Relaxed surfaces of MgSi2O5 (Ima2)

Miller indices refer to the conventional cell with roughly a = 28.2 Å, b = 5.6 Å, c = 4.9 Å. A slab's termination, or an adsorbate's site, needn't be the most stable one. Unless it was free, the lattice is the bulk crystal's, which may come from another functional.

A (100) slab (8 Mg, 40 O and 16 Si atoms), relaxed in r2SCAN with the first 28 atoms held:
64
Lattice="4.8825 5.5859 0 -4.8825 5.5859 0 0 0 28.4694" pbc="T T F"
Si 1.523 2.302 12.294
Si -0.918 6.077 12.294
Si 3.964 6.077 12.294
Si 1.523 7.888 12.294
O -0.054 1.885 12.567
O -2.495 6.493 12.567
O 2.388 6.493 12.567
O -0.054 7.471 12.567
O -2.833 3.408 13.296
O 2.049 3.408 13.296
O -0.392 4.971 13.296
O -0.392 10.557 13.296
Mg -1.225 3.483 14.379
Mg -3.666 4.896 14.379
Mg 1.217 4.896 14.379
Mg -1.225 9.069 14.379
O 0.393 3.433 15.482
O -2.048 4.946 15.482
O 2.835 4.946 15.482
O 0.393 9.019 15.482
O 0.195 0.857 15.815
O 0.195 6.443 15.815
O -2.247 7.522 15.815
O 2.636 7.522 15.815
Si 1.057 2.226 16.243
Si -1.384 6.152 16.243
Si 3.499 6.152 16.243
Si 1.057 7.812 16.243
O 1.207 2.417 8.046
O -1.295 6.034 8.02
Mg -3.238 6.157 8.013
Mg -0.855 2.198 8.085
O 4.511 5.891 8.15
O 2.184 8.198 8.116
O 2.317 4.648 9.104
O -0.171 9.105 9.247
Si 1.316 3.405 9.299
O -0.296 3.829 9.3
Si 3.909 4.931 9.297
Si -1.202 5.205 9.348
Si 1.434 8.853 9.338
O -2.818 4.804 9.555
O 1.652 2.675 10.712
O 4.117 5.673 10.733
O -0.696 5.863 10.722
O 1.763 8.125 10.734
O 0.983 2.624 17.789
O 3.477 5.74 17.79
O -1.48 5.962 17.855
O 1.065 7.998 17.876
Si 3.796 5.923 19.347
Si 1.164 2.403 19.375
Si -1.378 6.343 19.442
O 0.475 0.891 19.518
Si 1.252 7.606 19.451
O 2.839 7.19 19.701
O -2.146 7.75 19.681
O 0.197 6.461 19.806
O 0.356 3.37 20.306
O 3.82 4.767 20.391
O -2.051 5.26 20.414
Mg -1.506 3.424 20.493
O 1.329 8.742 20.559
Mg -4.018 4.938 20.673

A (010) slab (16 Mg, 80 O and 32 Si atoms), relaxed in r2SCAN with the first 56 atoms held:
128
Lattice="4.8825 0 0 0 28.2988 0 0 0 26.8718" pbc="T T F"
Si 3.499 5.474 11.209
Si 3.499 8.676 11.209
O 4.49 16.676 11.258
Mg 1.217 17.759 11.333
O 2.835 18.862 11.283
O 2.835 23.586 11.283
Mg 1.217 24.689 11.333
O 4.49 25.773 11.258
O 0.195 5.046 11.5
O 0.195 9.104 11.5
O 2.388 1.798 11.55
O 2.388 12.352 11.55
O 4.829 1.798 12.528
O 4.829 12.352 12.528
O 2.636 5.046 12.579
O 2.636 9.104 12.579
Mg 3.658 17.759 12.746
Mg 3.658 24.689 12.746
O 2.049 16.676 12.821
O 0.393 18.862 12.796
O 0.393 23.586 12.796
O 2.049 25.773 12.821
Si 1.523 1.524 12.945
Si 1.057 5.474 12.869
Si 1.057 8.676 12.869
Si 1.523 12.625 12.945
O 1 7.075 13.007
O 1.69 0 13.436
O 1.69 14.149 13.436
Si 1.523 15.674 13.927
O 1 21.224 13.864
Si 1.523 26.774 13.927
Si 1.057 19.623 14.002
Si 1.057 22.825 14.002
O 2.049 2.526 14.051
Mg 3.658 3.61 14.126
O 0.393 4.713 14.076
O 0.393 9.437 14.076
Mg 3.658 10.54 14.126
O 2.049 11.623 14.051
O 4.829 15.947 14.343
O 2.636 19.195 14.293
O 2.636 23.253 14.293
O 4.829 26.501 14.343
O 2.388 15.947 15.321
O 2.388 26.501 15.321
O 0.195 19.195 15.372
O 0.195 23.253 15.372
Mg 1.217 3.61 15.539
Mg 1.217 10.54 15.539
O 4.49 2.526 15.614
O 2.835 4.713 15.589
O 2.835 9.437 15.589
O 4.49 11.623 15.614
Si 3.499 19.623 15.662
Si 3.499 22.825 15.662
O 0.216 23.546 7.118
O 2.197 25.804 7.142
Mg 3.321 24.205 7.176
O 2.32 15.726 7.292
O 0.15 18.399 7.25
Mg 3.974 16.73 7.46
O 0.786 21.039 7.931
Si 0.829 19.38 8.269
Si 0.803 22.6 8.268
Si 1.517 26.286 8.438
Si 1.728 14.98 8.595
O 2.381 23.172 8.633
O 2.402 19.099 8.666
O 0.097 15.609 8.836
O 4.871 26.559 8.751
O 1.842 13.429 8.869
O 4.873 23.054 9.648
Mg 1.693 11.42 9.73
O 0.017 19.283 9.712
O 2.415 26.422 9.741
O 2.494 15.89 9.823
O 4.661 2.457 10
O 2.827 4.647 10.044
O 4.603 11.688 9.981
Si 3.304 19.553 9.968
O 2.766 9.531 10.086
O 3.08 21.164 10.103
Si 3.307 22.717 10.058
Si 4.039 15.564 10.236
Si 3.986 26.812 10.215
Mg 1.215 3.679 10.291
O 4.031 0.025 10.603
O 4.194 14.162 10.945
Si 3.989 1.593 11.123
O 3.454 7.054 11.072
Si 4.02 12.584 11.113
Si 3.989 15.742 15.749
O 3.454 21.204 15.799
Si 4.02 26.734 15.759
O 4.194 0.013 15.927
O 4.031 14.175 16.269
Si 4.039 1.415 16.636
Mg 1.215 17.828 16.581
Si 3.986 12.662 16.657
O 3.08 7.015 16.768
Si 3.307 8.568 16.813
O 2.827 18.797 16.827
O 2.766 23.68 16.786
Si 3.304 5.404 16.904
O 4.661 16.606 16.872
O 4.603 25.837 16.891
O 2.494 1.74 17.049
O 2.415 12.272 17.131
Mg 1.693 25.57 17.142
O 0.017 5.133 17.16
O 4.873 8.905 17.224
O 0.097 1.459 18.036
O 1.842 27.578 18.003
O 4.871 12.41 18.121
O 2.402 4.949 18.206
O 2.381 9.022 18.239
Si 1.728 0.83 18.277
Si 1.517 12.136 18.434
Si 0.829 5.231 18.603
Si 0.803 8.451 18.604
O 0.786 6.889 18.94
Mg 3.974 2.581 19.411
O 2.32 1.576 19.58
O 0.15 4.25 19.621
Mg 3.321 10.055 19.696
O 2.197 11.655 19.729
O 0.216 9.397 19.754

A (100) slab (4 Mg, 20 O and 8 Si atoms), relaxed in r2SCAN with the first 14 atoms held:
32
Lattice="4.8825 0 0 0 5.5859 0 0 0 27.3861" pbc="T T F"
Si 3.964 0.491 11.211
Si 1.523 2.302 11.211
O 2.388 0.907 11.484
O 4.829 1.885 11.484
O 2.049 3.408 12.213
O 4.49 4.971 12.213
Mg 3.658 3.483 13.296
Mg 1.217 4.896 13.296
O 0.393 3.433 14.399
O 2.835 4.946 14.399
O 0.195 0.857 14.732
O 2.636 1.936 14.732
Si 3.499 0.566 15.16
Si 1.057 2.226 15.16
O 4.128 1.044 7.327
O 1.687 1.749 7.327
O 0.431 4.168 7.819
O 2.873 4.211 7.819
Si 1.669 3.19 8.121
Si 4.11 5.189 8.121
O 1.691 2.805 9.714
O 4.132 5.574 9.714
O 3.451 0.431 16.788
O 1.009 2.362 16.788
Si 3.526 0.559 18.365
Si 1.085 2.234 18.365
O 0.218 0.862 18.831
O 2.66 1.931 18.831
O 0.46 3.432 19.194
O 2.902 4.947 19.194
Mg 3.611 3.365 20.172
Mg 1.17 5.013 20.172

A (211) slab (12 Mg, 60 O and 24 Si atoms), relaxed in r2SCAN with the first 37 atoms held:
96
Lattice="7.419 0 0 -0.4963 14.6192 0 0 0 25.3364" pbc="T T F"
Si 1.834 7.641 10.638
O 1.951 0.514 10.718
O 3.433 7.992 10.989
O 2.821 11.352 10.97
O 1.013 3.781 11.06
Mg 3.925 2.225 11.338
O 0.291 10.501 11.349
Si 4.441 11.55 11.297
O 7.027 0.213 11.874
O 5.568 3.206 11.947
Si 1.47 11.388 11.922
O 1.013 7.708 12.081
O 4.927 10.298 12.133
O 0.991 12.913 12.114
O 4.701 12.913 12.114
Si 0.731 14.501 12.064
Mg 6.595 9.161 12.201
O 4.497 0.772 12.62
Si 1.477 3.805 12.669
Si 5.18 14.338 12.689
O 2.822 2.994 12.762
O 1.618 5.342 13.118
O 5.568 7.778 13.135
Mg 3.925 8.932 13.08
O 1.714 0.569 13.403
Si 6.039 3.617 13.391
O 1.951 10.728 13.372
O 0.22 3.14 13.527
Si 1.477 6.904 13.474
O 5.973 5.2 13.664
Mg 3.382 1.529 14.017
O 2.822 7.566 13.95
Si 6.039 6.716 14.196
O 5.661 14.208 14.276
O 0.22 7.067 14.547
O 7.027 10.428 14.528
O 5.219 2.856 14.618
O 5.423 1.862 7.363
O 6.072 12.387 7.498
O 3.44 11.589 7.772
Mg 6.995 2.938 7.864
Si 0.085 12.394 8.141
O 2.937 1.146 8.323
O 1.128 4.123 8.349
Si 4.613 1.017 8.438
O 0.725 11.001 8.391
Si 4.608 12.441 8.354
O 4.349 14.012 8.45
O 4.12 8.803 8.562
Mg 2.64 10.041 8.578
O 0.781 13.724 8.566
O 0.343 1.558 9.032
Si 1.635 0.646 9.107
O 6.009 3.963 9.294
O 4.739 6.337 9.461
O 1.396 8.694 9.531
Si 4.746 4.789 9.594
Mg -0.221 9.744 9.58
Si 1.694 4.552 9.734
Si 4.622 7.984 9.799
O 5.156 11.771 9.814
O 4.962 1.485 9.942
O 3.35 4.085 9.94
O 1.721 6.122 10.103
O 6.038 8.446 10.376
Mg 6.653 2.293 10.526
Si 1.198 10.558 14.842
Mg 0.677 1.47 14.869
O 4.456 9.592 14.924
O 2.363 2.313 15.479
O 3.423 13.948 15.496
O 5.21 6.767 15.634
Si 5.702 10.372 15.584
O 1.577 11.979 15.58
Mg 3.321 8.266 15.742
O 5.221 11.942 15.676
Si 1.921 13.496 15.663
Si 5.107 13.542 15.715
O 1.676 9.383 15.794
O 0.78 14.452 16.037
Si 5.633 2.954 16.246
O 6.925 2.045 16.338
O 6.078 4.477 16.546
Mg 0.303 8.275 16.775
O 6.303 9.632 16.85
O 2.262 7.027 16.929
Si 2.676 2.589 17.037
Si 5.769 5.984 17.03
O 5.636 14.174 17.043
O 4.338 2.559 17.132
O 2.312 4.254 17.291
Si 2.9 5.694 17.402
Mg 0.242 0.692 17.518
O 6.942 6.765 17.678
O 4.384 5.843 17.945
O 1.855 1.709 18.054

A (110) slab (8 Mg, 40 O and 16 Si atoms), relaxed in r2SCAN with the first 23 atoms held:
64
Lattice="4.8825 0 0 2.4412 14.4224 0 0 0 25.5089" pbc="T T F"
O 2.636 6.407 10.937
O 5.883 8.48 10.964
Si 5.94 6.883 11.139
O 6.932 13.145 11.107
Mg 3.658 12.097 11.39
O 4.829 3.211 11.516
O 5.276 11.005 11.555
Si 1.523 3.023 11.978
O 5.276 6.37 12.47
O 4.49 13.447 12.64
Mg 3.658 5.297 12.732
O 1.69 1.623 12.754
Mg 6.099 12.37 12.777
O 2.049 4.22 12.869
O 2.835 11.298 13.039
Si 1.523 0.222 13.531
O 4.829 0.035 13.993
O 2.835 6.663 13.954
Mg 1.217 5.571 14.119
O 4.49 4.523 14.402
Si 3.499 10.784 14.37
O 3.442 9.187 14.545
O 5.077 11.261 14.572
O 4.656 12.537 7.097
O 2.81 10.298 7.541
Mg 6.095 11.335 7.643
Si 3.94 13.421 8.164
O 2.76 5.576 8.467
O 2.334 13.319 8.51
O 4.643 3.394 8.906
Si 3.457 9.702 8.85
O 3.453 8.108 9.028
Mg 1.296 4.502 9.056
O 5.058 10.205 9.071
Si 3.464 6.542 9.476
O 4.783 13.519 9.562
O 5.068 6.2 9.852
Si 6.371 13.937 9.89
O 4.039 1.093 9.971
O 2.612 10.401 10.119
Si 3.998 2.718 10.167
O 2.391 3.088 10.498
Si 5.934 10.014 10.547
O 2.42 0.249 14.956
Si 3.409 7.667 15.044
Si 4.034 0.565 15.326
O 4.234 2.141 15.255
O 4.987 7.309 15.378
Si 4.022 3.671 15.632
O 2.549 11.369 15.607
O 2.446 4.013 15.889
Si 5.862 11.184 16.082
O 2.487 7.545 16.413
O 5.679 9.621 16.635
O 7.049 14.341 16.639
Si 5.783 7.97 16.718
O 5.195 12.368 16.932
O 4.944 4.048 16.986
Mg 4.137 14.263 16.976
Si 1.685 3.509 17.317
O 1.776 1.912 17.424
O 5.137 7.188 17.937
Mg 3.938 5.647 18.01
O 2.356 4.509 18.379
